Relaxed surfaces of MgSnP2 (Pna21)

Miller indices refer to the conventional cell with roughly a = 7.1 Å, b = 8.3 Å, c = 6.8 Å. A slab's termination, or an adsorbate's site, needn't be the most stable one. Unless it was free, the lattice is the bulk crystal's, which may come from another functional.

A (010) slab (8 Mg, 16 P and 8 Sn atoms), relaxed in r2SCAN:
32
Lattice="6.7596 0 0 0 7.1162 0 0 0 28.9244" pbc="T T F"
P 2.634 4.054 6.869
P 5.872 6.649 7.118
Mg 0.265 4.426 7.523
Sn 3.534 6.104 7.679
Mg 3.331 2.98 9.093
Sn 6.704 0.549 9.254
P 2.487 0.591 9.262
P 5.905 2.949 9.259
P 2.503 4.111 11.283
Sn 6.731 4.127 11.336
P 5.88 6.503 11.342
Mg 3.314 6.533 11.4
Mg 6.709 0.639 13.41
Sn 3.345 3.046 13.394
P 5.869 3.033 13.415
P 2.503 0.67 13.467
P 2.503 4.228 15.457
Mg 6.709 4.197 15.514
Sn 3.345 6.604 15.53
P 5.869 6.591 15.509
Mg 3.314 2.974 17.524
P 2.503 0.553 17.642
Sn 6.731 0.569 17.588
P 5.88 2.945 17.582
P 2.487 4.149 19.662
Sn 6.704 4.107 19.67
P 5.905 6.507 19.666
Mg 3.331 6.538 19.831
Sn 3.534 2.546 21.246
Mg 0.265 0.868 21.402
P 5.872 3.091 21.806
P 2.634 0.496 22.055

A (010) slab (8 Mg, 16 P and 8 Sn atoms), relaxed in r2SCAN:
32
Lattice="6.7596 0 0 0 7.1162 0 0 0 28.9319" pbc="T T F"
P 2.556 0.352 6.934
P 5.987 3.001 7.089
Mg 3.527 2.558 7.526
Sn 0.345 0.854 7.646
Sn 6.725 4.122 9.221
Mg 3.28 6.512 9.163
P 5.862 6.502 9.229
P 2.505 4.096 9.261
P 2.509 0.616 11.32
P 5.871 3.027 11.327
Mg 6.7 0.623 11.357
Sn 3.341 3.003 11.364
P 2.5 4.184 13.421
Mg 6.705 4.178 13.433
Sn 3.331 6.562 13.396
P 5.858 6.573 13.446
P 2.478 0.543 15.486
Sn 6.71 0.554 15.536
Mg 3.325 2.938 15.499
P 5.88 2.932 15.511
P 2.491 4.09 17.604
Sn 6.72 4.113 17.568
Mg 3.32 6.494 17.575
P 5.889 6.5 17.612
P 2.482 0.614 19.703
Sn 3.345 2.994 19.711
P 5.885 3.021 19.671
Mg 6.659 0.604 19.769
Sn 3.725 6.262 21.286
Mg 0.147 4.558 21.406
P 2.607 4.115 21.843
P 5.936 6.764 21.997

A (100) slab (8 Mg, 16 P and 8 Sn atoms), relaxed in r2SCAN:
32
Lattice="6.7596 0 0 0 8.3329 0 0 0 26.2437" pbc="T T F"
P 6.112 5.213 6.839
P 5.926 1.029 7.229
Mg 3.769 5.177 7.535
Sn 3.608 0.992 7.837
Sn 6.638 7.139 8.245
Mg 6.646 3.261 8.325
P 2.459 7.223 8.306
P 2.489 3.129 8.424
P 5.885 7.297 10.685
Sn 3.333 3.157 10.843
P 5.855 3.163 10.781
Mg 3.327 7.293 10.754
Mg 6.687 1.045 11.915
P 2.451 5.226 11.927
Sn 6.676 5.249 11.898
P 2.486 1.067 11.955
Sn 3.296 1.083 14.346
P 5.83 1.059 14.317
Mg 3.307 5.211 14.328
P 5.866 5.233 14.289
Sn 6.713 7.323 15.401
Mg 6.707 3.127 15.49
P 2.476 7.329 15.463
P 2.505 3.131 15.558
P 5.869 7.295 17.819
P 5.839 3.057 17.937
Mg 3.266 7.427 17.919
Sn 3.258 2.973 17.999
Sn 0.229 5.158 18.407
Mg 0.389 1.011 18.708
P 2.546 5.196 19.015
P 2.732 1.047 19.405

A (120) slab (12 Mg, 24 P and 12 Sn atoms), relaxed in r2SCAN:
48
Lattice="6.7596 0 0 0 16.4924 0 0 0 22.7736" pbc="T T F"
P 2.582 6.072 6.877
P 2.633 10.311 6.908
P 2.54 1.907 7.068
P 2.66 14.346 7.054
Mg 0.297 10.188 7.624
Mg 0.24 14.314 7.641
Sn 0.401 6.09 7.729
Sn 0.249 1.995 7.814
Mg 3.231 8.211 8.15
Mg 3.239 4.069 8.269
Sn 3.247 12.217 8.317
P 5.827 4.07 8.391
P 5.843 8.083 8.437
P 5.828 12.252 8.446
Sn 3.254 16.363 8.394
P 5.824 16.421 8.383
P 2.467 4.046 10.739
P 2.46 8.088 10.661
Sn 6.693 8.111 10.847
Sn 6.708 12.197 10.803
P 2.467 12.257 10.757
P 2.461 16.453 10.795
Mg 6.659 4.064 10.91
Mg 6.658 16.376 10.853
Sn 3.313 6.102 11.927
Mg 3.279 10.149 11.863
Mg 3.278 14.329 11.921
Sn 3.328 2.016 11.971
P 5.846 1.956 12.017
P 5.846 10.167 12.035
P 5.841 14.253 11.979
P 5.84 6.124 12.113
P 2.448 1.961 14.328
P 2.464 6.13 14.337
P 2.447 10.143 14.383
P 2.444 14.284 14.391
Sn 6.634 14.342 14.379
Sn 6.626 1.996 14.457
Mg 6.619 10.144 14.504
Mg 6.611 6.002 14.623
Sn 3.781 8.123 15.045
Sn 3.629 12.218 14.96
Mg 3.677 4.025 15.15
Mg 3.62 16.391 15.133
P 5.92 12.306 15.706
P 6.039 16.36 15.72
P 6.012 3.902 15.866
P 5.962 8.141 15.897

A (110) slab (8 Mg, 16 P and 8 Sn atoms), relaxed in r2SCAN with the first 12 atoms held:
32
Lattice="6.7596 0 0 0 10.958 0 0 0 24.2102" pbc="T T F"
Mg 3.371 1.829 10.289
P 5.927 1.848 10.272
P 2.547 8.138 11.222
Mg 6.751 8.118 11.238
Mg 3.371 5.746 11.623
P 5.927 5.726 11.639
P 2.547 1.058 12.589
Mg 6.751 1.077 12.571
Sn 3.383 9.68 13.031
P 5.908 9.682 13.054
Sn 0.003 4.924 13.877
P 2.529 4.901 13.872
P 2.715 7.529 7.013
P 5.95 4.918 7.519
Mg 0.295 7.173 7.594
Sn 3.626 5.496 8.032
P 2.636 0.359 8.273
Sn 0.316 0.163 8.947
P 5.91 8.964 8.902
Sn 3.347 9.012 9.006
P 2.524 4.159 9.75
Sn 6.739 4.22 9.821
P 5.904 2.625 14.357
Sn 3.351 2.576 14.529
P 2.499 8.877 15.234
Mg 3.594 6.626 15.344
Sn 6.671 8.818 15.36
P 6.04 6.403 15.764
Mg 0.305 1.356 16.318
Mg 3.667 10.723 16.644
P 2.653 2.038 16.789
P 6.024 10.242 17.233

A (210) slab (16 Mg, 32 P and 16 Sn atoms), relaxed in r2SCAN:
64
Lattice="6.7596 0 0 0 18.1215 0 0 0 27.234" pbc="T T F"
Sn 1.045 17.147 7.313
P 5.848 3.392 7.711
P 2.655 15.261 7.693
P 2.55 5.905 7.923
P 5.948 10.639 8.277
Sn 3.511 3.68 8.363
Mg 0.096 5.593 8.416
Mg 3.597 11.105 8.865
P 2.385 13.437 8.956
Mg 6.724 12.763 9.236
P 6.064 17.58 9.224
Mg 3.548 17.323 9.253
P 2.493 1.727 9.465
Sn 6.681 1.866 9.559
Sn 3.298 6.957 10.129
P 5.822 6.981 10.213
P 2.427 9.321 10.327
Sn 6.619 9.4 10.3
Sn 3.231 14.043 11.247
P 5.767 14.014 11.2
Mg 6.719 16.366 11.348
P 2.509 16.425 11.424
Mg 3.321 2.911 11.718
P 5.9 2.933 11.716
P 2.479 5.397 11.97
Mg 6.662 5.403 12.054
Mg 3.268 10.102 12.635
P 5.834 10.153 12.633
P 2.401 12.483 13.009
Sn 6.625 12.511 13.03
Sn 6.731 1.521 13.645
Sn 3.351 17.321 13.589
P 5.875 17.29 13.552
P 2.495 1.551 13.682
Sn 3.245 6.33 14.204
P 5.781 6.358 14.225
P 2.454 8.689 14.601
Mg 6.648 8.74 14.599
Mg 3.282 13.438 15.18
P 5.859 13.444 15.264
P 2.52 15.909 15.518
Mg 6.701 15.93 15.516
P 5.889 2.416 15.81
Mg 3.339 2.475 15.886
P 2.387 4.828 16.034
Sn 6.611 4.798 15.987
Sn 3.239 9.441 16.934
P 5.807 9.521 16.907
P 2.443 11.861 17.021
Sn 6.678 11.885 17.105
Sn 3.301 16.976 17.675
P 5.873 17.114 17.769
P 2.684 1.262 18.01
Mg 0.168 1.519 17.981
Mg 3.344 6.078 17.998
P 5.765 5.404 18.278
Mg 0.217 7.736 18.369
Mg 3.476 13.249 18.818
Sn 0.131 15.162 18.871
P 2.568 8.203 18.957
P 5.93 12.936 19.311
P 6.035 3.58 19.541
P 2.468 15.449 19.523
Sn 4.425 1.695 19.921

A (110) slab (16 Mg, 32 P and 16 Sn atoms), relaxed in r2SCAN:
64
Lattice="6.7596 0 0 0 21.916 0 0 0 25.5598" pbc="T T F"
P 2.592 19.222 6.877
P 5.988 16.449 7.348
Mg 0.248 18.711 7.506
Mg 3.644 17.144 7.774
P 2.66 1.072 8.296
P 2.569 12.103 8.395
Mg 0.244 0.796 8.833
Sn 3.251 20.553 8.811
P 5.849 9.579 8.949
Mg 0.11 11.913 8.949
P 5.83 20.53 8.949
Sn 3.518 10.141 9.461
P 2.518 4.872 9.633
Sn 6.657 15.962 9.636
P 2.462 15.92 9.723
Sn 3.242 2.5 10.231
P 5.824 2.572 10.244
Sn 3.33 13.671 10.309
Sn 0.23 4.717 10.398
P 5.845 13.653 10.367
P 2.459 19.773 11.105
P 2.483 8.765 11.234
Sn 6.704 8.858 11.203
Sn 6.695 19.696 11.167
Mg 3.333 6.365 11.495
Mg 3.306 17.415 11.632
P 5.87 17.375 11.619
P 5.88 6.493 11.7
Mg 6.672 1.676 12.525
P 2.486 1.768 12.544
P 2.478 12.815 12.55
Mg 6.679 12.833 12.617
Mg 3.299 21.232 12.943
P 5.866 10.38 13.015
Mg 3.292 10.473 13.035
P 5.858 21.249 13.01
P 2.5 5.656 13.86
Mg 6.686 16.65 13.928
P 2.49 16.689 13.94
Mg 6.713 5.783 14.065
P 5.863 3.384 14.325
Sn 3.324 3.29 14.357
Sn 3.315 14.368 14.393
P 5.839 14.292 14.455
Sn 3.61 7.431 15.162
P 2.466 20.412 15.193
P 2.444 9.577 15.316
Sn 6.622 9.649 15.329
Sn 6.71 20.393 15.251
P 5.841 18.145 15.837
P 5.898 7.276 15.927
Sn 3.277 18.103 15.924
Sn 0.138 2.008 16.099
Mg 3.489 0.236 16.611
P 2.47 2.57 16.61
P 2.45 13.534 16.611
Mg 3.624 11.352 16.727
Sn 6.631 13.511 16.749
P 5.949 0.045 17.165
P 6.039 11.077 17.264
Mg 0.264 16.921 17.785
Mg 3.628 15.353 18.054
P 2.608 17.616 18.212
P 5.971 14.843 18.683
